Relaxed surfaces of SrAcTiGaO6 (F-43m)

Miller indices refer to the conventional cell with roughly a = 7.8 Å. A slab's termination, or an adsorbate's site, needn't be the most stable one. Unless it was free, the lattice is the bulk crystal's, which may come from another functional.

A (110) slab (4 Ac, 4 Ga, 24 O, 4 Sr and 4 Ti atoms), relaxed in r2SCAN with the first 16 atoms held:
40
Lattice="5.5505 0 0 0 7.8497 0 0 0 26.9161" pbc="T T F"
Ti 0 0 12.07
O 0 1.952 12.07
Ac 2.775 1.962 12.07
Ga 0 3.925 12.07
O 0 5.898 12.07
Sr 2.775 5.887 12.07
O 1.38 0 13.451
O 4.17 0 13.451
O 1.395 3.925 13.466
O 4.155 3.925 13.466
Ga 2.775 0 14.846
Sr 0 1.962 14.846
O 2.775 1.973 14.846
Ti 2.775 3.925 14.846
Ac 0 5.887 14.846
O 2.775 5.877 14.846
O 1.128 7.801 8.213
O 4.504 3.93 8.255
Sr 0.089 1.923 9.245
O 2.813 5.848 9.25
Ga 2.602 0.014 9.326
O 2.793 1.99 9.309
Ti 3.079 3.903 9.328
Ac 0.091 5.926 9.27
O 4.276 0 10.472
O 1.256 3.931 10.49
O 4.009 3.925 10.881
O 1.509 7.844 10.888
O 4.317 0 16.035
O 1.266 3.919 16.029
O 1.52 0.006 16.427
O 4.05 3.925 16.444
Ac 2.684 2.002 17.646
Ga 0.173 3.939 17.59
O 5.533 5.915 17.607
Ti 5.247 7.828 17.588
O 5.513 1.923 17.666
Sr 2.686 5.848 17.671
O 3.822 0.005 18.661
O 1.648 3.876 18.704

A (110) slab (4 Ac, 4 Ga, 24 O, 4 Sr and 4 Ti atoms), relaxed in r2SCAN with the first 20 atoms held:
40
Lattice="5.5505 0 0 0 7.8497 0 0 0 25.521" pbc="T T F"
O 1.38 0 10.69
O 4.17 0 10.69
O 1.395 3.925 10.675
O 4.155 3.925 10.675
Ti 0 0 12.07
O 0 1.952 12.07
Ac 2.775 1.962 12.07
Ga 0 3.925 12.07
O 0 5.898 12.07
Sr 2.775 5.887 12.07
O 1.38 0 13.451
O 4.17 0 13.451
O 1.395 3.925 13.466
O 4.155 3.925 13.466
Ga 2.775 0 14.846
Sr 0 1.962 14.846
O 2.775 1.973 14.846
Ti 2.775 3.925 14.846
Ac 0 5.887 14.846
O 2.775 5.877 14.846
O 1.352 3.91 7.997
O 4.199 3.91 7.997
O 1.322 7.686 8.014
O 4.228 7.686 8.014
Sr 0 1.883 8.651
Ac 0 5.8 8.962
Ti 2.775 3.804 9.087
Ga 2.775 7.829 9.223
O 2.775 1.924 9.466
O 2.775 5.822 9.454
O 1.465 3.911 16.348
O 4.086 3.911 16.348
O 1.448 0.017 16.451
O 4.103 0.017 16.451
Ac 2.775 2.263 17.509
Sr 2.775 5.788 17.454
Ti 0 0.006 17.583
O 0 6.202 18.348
O 0 1.558 18.375
Ga 0 4.355 19.093

A (211) slab (7 Ac, 7 Ga, 42 O, 7 Sr and 7 Ti atoms), relaxed in r2SCAN with the first 26 atoms held:
70
Lattice="5.5505 0 0 0 13.596 0 0 0 27.0248" pbc="T T F"
Ga 2.775 2.266 11.91
O 0 5.659 11.919
Ac 2.775 5.665 11.91
Ti 2.775 9.064 11.91
O 0 12.469 11.901
Sr 2.775 12.463 11.91
O 1.38 3.405 12.716
O 4.17 3.405 12.716
O 1.395 10.191 12.707
O 4.155 10.191 12.707
Ac 0 1.133 13.512
O 2.775 1.127 13.521
Ti 0 4.532 13.512
Sr 0 7.931 13.512
O 2.775 7.937 13.504
Ga 0 11.33 13.512
O 1.38 5.659 14.309
O 4.17 5.659 14.309
O 1.395 12.469 14.318
O 4.155 12.469 14.318
Ti 2.775 0 15.115
O 0 3.405 15.106
Sr 2.775 3.399 15.115
Ga 2.775 6.798 15.115
O 0 10.191 15.123
Ac 2.775 10.197 15.115
O 2.79 10.244 7.526
O 2.777 3.367 7.6
Sr 2.79 8.178 8.582
Ac 2.742 1.226 8.76
Ti 2.776 4.611 8.845
Ga 2.773 11.411 8.801
O 0.051 1.353 8.855
O 5.539 8.272 8.869
O 1.376 5.636 9.397
O 4.187 5.617 9.402
O 1.394 12.526 9.404
O 4.124 12.566 9.398
Ga 0.001 6.89 10.131
Ti 5.545 0.063 10.169
O 2.764 3.394 10.254
Ac 0.003 10.162 10.34
O 2.783 10.22 10.324
Sr 5.548 3.412 10.416
O 1.417 1.137 11.095
O 4.152 1.163 11.078
O 1.419 7.907 11.144
O 4.122 7.896 11.145
O 1.378 1.095 15.917
O 4.084 1.194 15.882
O 1.414 7.93 15.924
O 4.178 7.882 15.927
Ac 5.548 5.698 16.609
Sr 0.022 12.42 16.648
O 2.746 5.633 16.731
O 2.823 12.451 16.724
Ga 0.013 2.158 16.886
Ti 0.001 8.991 16.899
O 4.106 10.086 17.602
O 1.387 10.166 17.589
O 1.419 3.324 17.674
O 4.267 3.492 17.671
O 5.364 0.823 18.207
Ti 2.787 4.451 18.164
O 0.037 7.665 18.15
Ga 2.776 11.212 18.225
Sr 2.756 7.813 18.319
Ac 2.917 0.89 18.374
O 2.764 5.62 19.432
O 2.776 12.448 19.469

A (100) slab (3 Ac, 3 Ga, 18 O, 3 Sr and 3 Ti atoms), relaxed in r2SCAN with the first 10 atoms held:
30
Lattice="5.5505 0 0 0 5.5505 0 0 0 25.6227" pbc="T T F"
Ga 0 0 11.825
O 1.395 1.395 11.825
O 4.155 1.395 11.825
Ti 2.775 2.775 11.825
O 1.395 4.155 11.825
O 4.155 4.155 11.825
O 0 0 13.798
Ac 2.775 0 13.787
Sr 0 2.775 13.787
O 2.775 2.775 13.777
Ti 0 0 7.99
O 1.367 1.391 7.963
O 4.183 1.391 7.963
Ga 2.775 2.775 7.968
O 1.367 4.159 7.963
O 4.183 4.159 7.963
Sr 2.775 0 9.654
Ac 0 2.775 9.692
O 0 0 9.854
O 2.775 2.775 9.933
Ti 0 0 15.72
O 1.366 1.386 15.809
O 4.185 1.386 15.809
Ga 2.775 2.775 15.752
O 1.366 4.165 15.809
O 4.185 4.165 15.809
Sr 2.775 0 17.532
Ac 0 2.775 17.539
O 0 0 17.776
O 2.775 2.775 17.79

A (311) slab (10 Ac, 10 Ga, 60 O, 10 Sr and 10 Ti atoms), relaxed in r2SCAN with the first 38 atoms held:
100
Lattice="9.6138 0 0 3.2046 10.6285 0 0 0 27.6338" pbc="T T F"
Sr 4.807 1.449 12.042
O 9.623 1.455 12.045
O 5.612 4.105 12.032
O 10.419 4.097 12.045
Sr 6.409 6.764 12.042
O 11.225 6.769 12.045
O 7.215 9.419 12.032
O 12.022 9.412 12.045
Ti 1.602 2.416 12.634
Ti 3.205 7.73 12.634
O 2.399 0.734 13.222
O 7.206 0.726 13.235
O 3.196 3.377 13.222
Ac 8.012 3.382 13.225
O 4.001 6.048 13.222
O 8.808 6.04 13.235
O 4.798 8.691 13.222
Ac 9.614 8.696 13.225
Ga 4.807 4.348 13.817
Ga 6.409 9.662 13.817
Sr 0 0 14.409
O 4.816 0.005 14.412
O 5.612 2.648 14.412
O 0.805 2.656 14.399
Sr 1.602 5.314 14.409
O 6.418 5.319 14.412
O 2.408 7.97 14.399
O 7.215 7.962 14.412
Ti 6.409 0.966 15
Ti 8.012 6.28 15
Ac 3.205 1.932 15.592
O 8.003 1.927 15.589
O 4.001 4.591 15.602
O 8.808 4.599 15.589
Ac 4.807 7.247 15.592
O 9.605 7.241 15.589
O 5.604 9.905 15.602
O 10.411 9.913 15.589
O 8.5 0.366 7.047
Ti 3.37 10.381 8.075
O 3.769 8.517 8.24
O 1.553 0.824 8.544
Ac 6.592 0.888 8.569
O 7.506 3.713 8.587
O 9.07 8.897 8.599
Ac 8.101 6.247 8.739
O 2.467 3.535 8.761
Ga 3.156 1.91 9.149
Ga 4.883 7.383 9.195
O 5.526 5.657 9.394
O 4.116 0.298 9.495
O 8.802 0.013 9.629
O 4.977 2.779 9.615
Sr 9.809 3.041 9.6
O 10.263 5.673 9.626
O 6.471 8.229 9.59
Sr 11.158 8.13 9.84
Ti 6.476 3.784 10.131
Ti 8.076 9.234 10.127
O 7.341 2.185 10.774
Ac 3.239 4.735 10.751
O 3.934 7.469 10.794
O 9.611 10.233 10.847
O 2.463 2.027 10.943
O 7.896 4.98 10.881
O 8.774 7.565 10.896
Ac 4.909 10.182 11.021
Ga 8.033 0.485 11.514
Ga 9.623 5.805 11.476
Ga 9.632 2.887 16.199
Ga 11.221 8.23 16.206
O 5.522 1.144 16.669
O 0.86 1.209 16.702
O 1.659 3.902 16.687
Sr 7.924 9.285 16.677
O 7.225 6.479 16.791
O 2.475 6.558 16.779
O 3.184 9.176 16.839
Sr 6.324 3.8 16.944
Ti 3.25 4.824 17.537
Ti 4.733 10.204 17.563
Ac 9.674 5.63 17.826
O 3.912 3.116 17.945
O 3.151 0.613 18.036
O 8.97 3.164 18.006
O 10.275 8.248 17.985
O 5.563 8.499 18.025
Ac 7.966 0.745 18.063
O 4.915 5.832 18.143
Ga 6.403 6.928 18.426
Ga 4.842 1.38 18.475
Sr 1.633 2.449 18.932
O 6.359 2.251 18.959
O 2.17 5.103 19.011
Sr 2.981 7.787 19.104
O 8.756 10.236 19.068
O 3.763 10.614 19.053
O 7.981 7.148 19.372
Ti 9.312 8.575 19.541
O 10.669 8.435 20.588
